Relaxed surfaces of AlBO3 (C2/c)

Miller indices refer to the conventional cell with roughly a = 8.4 Å, b = 7.9 Å, c = 4.5 Å, beta = 101.5°. A slab's termination, or an adsorbate's site, needn't be the most stable one. Unless it was free, the lattice is the bulk crystal's, which may come from another functional.

A (110) slab (8 Al, 8 B and 24 O atoms), relaxed in r2SCAN+rVV10:
40
Lattice="4.5325 0 0 0.864 5.7327 0 0 0 25.0319" pbc="T T F"
O 0.863 0.93 6.895
O 4.965 3.384 7.426
Al 1.085 5.193 7.564
B 0.985 2.006 7.781
O 4.026 5.593 8.11
O 2.476 2.228 8.273
Al 3.515 3.815 8.577
B 3.19 1.08 8.928
O 4.677 1.59 9.096
O 1.925 4.678 9.054
O 2.621 0.804 10.234
O 4.388 3.942 10.17
B 1.308 4.369 10.323
Al 1.094 1.612 10.752
O 2.101 3.245 10.864
B 3.55 3.433 11.313
O 1.285 5.515 11.285
O 4.156 2.191 11.685
Al 3.381 0.54 11.904
O 3.544 4.514 12.344
O 1.853 1.218 12.688
Al 2.016 5.192 13.128
O 1.241 3.542 13.347
O 4.112 0.217 13.747
B 1.846 2.299 13.719
O 3.295 2.488 14.168
Al 4.303 4.121 14.28
B 4.088 1.364 14.709
O 2.776 4.929 14.798
O 1.009 1.791 14.862
O 0.719 4.142 15.936
O 3.472 1.054 15.978
B 2.206 4.653 16.104
Al 1.881 1.917 16.454
O 2.92 3.504 16.759
O 1.371 0.14 16.922
B 4.411 3.727 17.251
Al 4.311 0.54 17.468
O 0.431 2.349 17.606
O 4.534 4.803 18.137

A (110) slab (12 Al, 12 B and 36 O atoms), relaxed in r2SCAN+rVV10 with the first 26 atoms held:
60
Lattice="4.5325 0 0 0.864 5.7327 0 0 0 30.76" pbc="T T F"
O 4.147 2.216 11.669
Al 3.399 0.554 11.939
O 3.547 4.512 12.344
O 1.85 1.221 12.688
Al 1.997 5.178 13.093
O 1.249 3.517 13.363
O 4.116 0.221 13.729
B 1.858 2.284 13.767
O 3.325 2.471 14.177
Al 4.263 4.121 14.194
B 4.125 1.342 14.747
O 2.745 4.975 14.764
O 1.059 1.759 14.918
O 0.669 4.204 15.842
O 3.516 0.988 15.996
B 2.136 4.622 16.013
Al 1.997 1.843 16.566
O 2.935 3.493 16.583
O 1.28 0.01 17.031
B 4.402 3.68 16.993
O 0.479 2.447 17.397
Al 4.263 0.785 17.667
O 4.411 4.743 18.072
O 2.714 1.452 18.416
Al 2.861 5.409 18.821
O 2.113 3.748 19.091
O 0.865 0.945 6.897
O 4.966 3.396 7.428
Al 1.084 5.21 7.564
B 0.987 2.017 7.788
O 4.025 5.608 8.112
O 2.478 2.24 8.282
Al 3.513 3.83 8.569
B 3.194 1.09 8.941
O 4.683 1.6 9.104
O 1.924 4.693 9.051
O 2.629 0.81 10.248
O 4.382 3.961 10.16
B 1.302 4.378 10.312
Al 1.105 1.623 10.767
O 2.096 3.26 10.859
B 3.545 3.442 11.294
O 1.284 5.517 11.289
O 0.444 0.447 19.471
B 2.715 2.521 19.466
O 4.164 2.704 19.901
Al 5.156 4.341 19.993
B 0.426 1.585 20.448
O 3.632 5.154 20.512
O 1.878 2.003 20.6
O 4.337 1.271 21.709
O 1.577 4.364 21.656
B 3.067 4.874 21.819
Al 2.747 2.134 22.191
O 3.782 3.723 22.478
O 2.235 0.356 22.648
B 0.741 3.946 22.972
Al 0.644 0.754 23.196
O 1.294 2.568 23.332
O 0.863 5.018 23.863
